Relaxed crystal structures

Li4CuNi3O8 (C2/m), relaxed in r2SCAN+U:
{"group": "C2/m", "cell": {"a": 10.372, "b": 5.504, "c": 5.651, "beta": 122.2}, "sites": [["Li", "2a", 0, 0, 0], ["Li", "2b", 0, 0.5, 0], ["Li", "4f", 0.25, 0.25, 0.5], ["Cu", "2c", 0, 0, 0.5], ["Ni", "2d", 0, 0.5, 0.5], ["Ni", "4e", 0.25, 0.25, 0], ["O", "4i", 0.2546, 0, 0.2358], ["O", "4i", 0.2736, 0, 0.7996], ["O", "8j", 0.0044, 0.2441, 0.7272]]}

CuNi3O4 (Cmmm), relaxed in r2SCAN+U:
{"group": "Cmmm", "cell": {"a": 8.786, "b": 5.825, "c": 2.901}, "sites": [["Cu", "2a", 0, 0, 0], ["Ni", "2b", 0.5, 0, 0], ["Ni", "4f", 0.25, 0.25, 0.5], ["O", "4g", 0.2718, 0, 0], ["O", "4j", 0, 0.236, 0.5]]}

Cs5CuNi2O8 (Immm), relaxed in r2SCAN+U:
{"group": "Immm", "cell": {"a": 12.391, "b": 6.177, "c": 9.756}, "sites": [["Cs", "8m", 0.3373, 0, 0.3036], ["Cs", "2c", 0.5, 0.5, 0], ["Cu", "2a", 0, 0, 0], ["Ni", "4e", 0.2208, 0, 0], ["O", "8m", 0.1067, 0, 0.1292], ["O", "8n", 0.2923, 0.2396, 0]]}

Cs2CuNiO4 (P42/m), relaxed in r2SCAN+U:
{"group": "P4_2/m", "cell": {"a": 5.616, "c": 8.862}, "sites": [["Cs", "2d", 0, 0.5, 0.5], ["Cs", "2f", 0.5, 0.5, 0.25], ["Cu", "2c", 0, 0.5, 0], ["Ni", "2e", 0, 0, 0.25], ["O", "8k", 0.0645, 0.2798, 0.1495]]}

Na4CuNi3O8 (C2/m), relaxed in r2SCAN+U:
{"group": "C2/m", "cell": {"a": 11.007, "b": 5.615, "c": 6.179, "beta": 122.55}, "sites": [["Na", "2c", 0, 0, 0.5], ["Na", "2d", 0, 0.5, 0.5], ["Na", "4f", 0.25, 0.25, 0.5], ["Cu", "2a", 0, 0, 0], ["Ni", "2b", 0, 0.5, 0], ["Ni", "4e", 0.25, 0.25, 0], ["O", "4i", 0.2627, 0, 0.2146], ["O", "4i", 0.7412, 0, 0.1991], ["O", "8j", 0.9906, 0.2453, 0.1924]]}

Na4CuNi3O8 (C2/m), relaxed in r2SCAN+U:
{"group": "C2/m", "cell": {"a": 10.55, "b": 5.735, "c": 6.203, "beta": 122.75}, "sites": [["Na", "2a", 0, 0, 0], ["Na", "2b", 0, 0.5, 0], ["Na", "4e", 0.25, 0.25, 0], ["Cu", "2c", 0, 0, 0.5], ["Ni", "2d", 0, 0.5, 0.5], ["Ni", "4f", 0.25, 0.25, 0.5], ["O", "4i", 0.2312, 0, 0.6888], ["O", "4i", 0.2569, 0, 0.3049], ["O", "8j", 0.0082, 0.2591, 0.2974]]}

Na5Cu2Ni3O10 (C2/m), relaxed in r2SCAN+U:
{"group": "C2/m", "cell": {"a": 26.291, "b": 2.882, "c": 5.551, "beta": 109.77}, "sites": [["Na", "2d", 0, 0.5, 0.5], ["Na", "4i", 0.0996, 0, 0.4859], ["Na", "4i", 0.3002, 0, 0.5101], ["Ni", "2a", 0, 0, 0], ["Ni", "4i", 0.3995, 0, 0.016], ["Cu", "4i", 0.2, 0, -0.0143], ["O", "4i", 0.943, 0, 0.2028], ["O", "4i", 0.3452, 0, 0.2215], ["O", "4i", 0.7459, 0, 0.1998], ["O", "4i", 0.1443, 0, 0.1757], ["O", "4i", 0.5429, 0, 0.1919]]}

Na3Cu2Ni3O10 (C2/m), relaxed in r2SCAN+U:
{"group": "C2/m", "cell": {"a": 24.858, "b": 2.841, "c": 7.258, "beta": 128.35}, "sites": [["Na", "2c", 0, 0, 0.5], ["Na", "4i", 0.308, 0, 0.4943], ["Ni", "2a", 0, 0, 0], ["Ni", "4i", 0.3949, 0, -0.0259], ["Cu", "4i", 0.2011, 0, 0.0045], ["O", "4i", 0.1071, 0, 0.2003], ["O", "4i", 0.701, 0, 0.2002], ["O", "4i", 0.3003, 0, 0.1785], ["O", "4i", 0.8981, 0, 0.1489], ["O", "4i", 0.4907, 0, 0.1543]]}

Na2CuNiO4 (P-1), relaxed in r2SCAN+U:
{"group": "P-1", "cell": {"a": 2.992, "b": 10.156, "c": 5.472, "alpha": 98.87, "beta": 104.5, "gamma": 92.09}, "sites": [["Na", "1f", 0.5, 0, 0.5], ["Na", "1h", 0.5, 0.5, 0.5], ["Na", "2i", 0.036, 0.2532, 0.5032], ["Cu", "2i", 0.2668, 0.1266, 0.0043], ["Ni", "2i", 0.7699, 0.3763, 0.0039], ["O", "2i", 0.872, 0.554, 0.1951], ["O", "2i", 0.3211, 0.8018, 0.1919], ["O", "2i", 0.8558, 0.0576, 0.2017], ["O", "2i", 0.4089, 0.3099, 0.204]]}

Na5Cu2Ni3O10 (C2/m), relaxed in r2SCAN+U:
{"group": "C2/m", "cell": {"a": 28.785, "b": 2.788, "c": 5.689, "beta": 114.72}, "sites": [["Na", "2d", 0, 0.5, 0.5], ["Na", "4i", 0.0973, 0, 0.5351], ["Na", "4i", 0.3022, 0, 0.4765], ["Ni", "2a", 0, 0, 0], ["Ni", "4i", 0.4056, 0, -0.0409], ["Cu", "4i", 0.1962, 0, 0.028], ["O", "4i", 0.9446, 0, 0.1785], ["O", "4i", 0.3426, 0, 0.1718], ["O", "4i", 0.7351, 0, 0.2238], ["O", "4i", 0.1341, 0, 0.2474], ["O", "4i", 0.5407, 0, 0.2097]]}

Na5Cu2Ni3O10 (P-1), relaxed in r2SCAN+U:
{"group": "P-1", "cell": {"a": 2.997, "b": 12.685, "c": 5.465, "alpha": 100.56, "beta": 104.29, "gamma": 85.72}, "sites": [["Na", "1f", 0.5, 0, 0.5], ["Na", "2i", 0.9409, 0.2033, 0.5042], ["Na", "2i", 0.3122, 0.4017, 0.5034], ["Cu", "2i", 0.2195, 0.1015, 0.0049], ["Ni", "2i", 0.6295, 0.3018, 0.0057], ["Ni", "1c", 0, 0.5, 0], ["O", "2i", 0.6639, 0.4437, 0.198], ["O", "2i", 0.3946, 0.841, 0.191], ["O", "2i", 0.8333, 0.0462, 0.2019], ["O", "2i", 0.2923, 0.2486, 0.2053], ["O", "2i", 0.0399, 0.642, 0.1939]]}

Na5Cu2Ni3O10 (C2/m), relaxed in r2SCAN+U:
{"group": "C2/m", "cell": {"a": 5.258, "b": 2.883, "c": 26.417, "beta": 98.89}, "sites": [["Na", "2c", 0, 0, 0.5], ["Na", "4i", 0.3889, 0, 0.0996], ["Na", "4i", 0.1662, 0, 0.2988], ["Ni", "2a", 0, 0, 0], ["Ni", "4i", 0.7777, 0, 0.1992], ["Cu", "4i", 0.5831, 0, 0.3994], ["O", "4i", 0.671, 0, 0.0392], ["O", "4i", 0.1067, 0, 0.16], ["O", "4i", 0.4486, 0, 0.2384], ["O", "4i", 0.8842, 0, 0.359], ["O", "4i", 0.2821, 0, 0.4397]]}
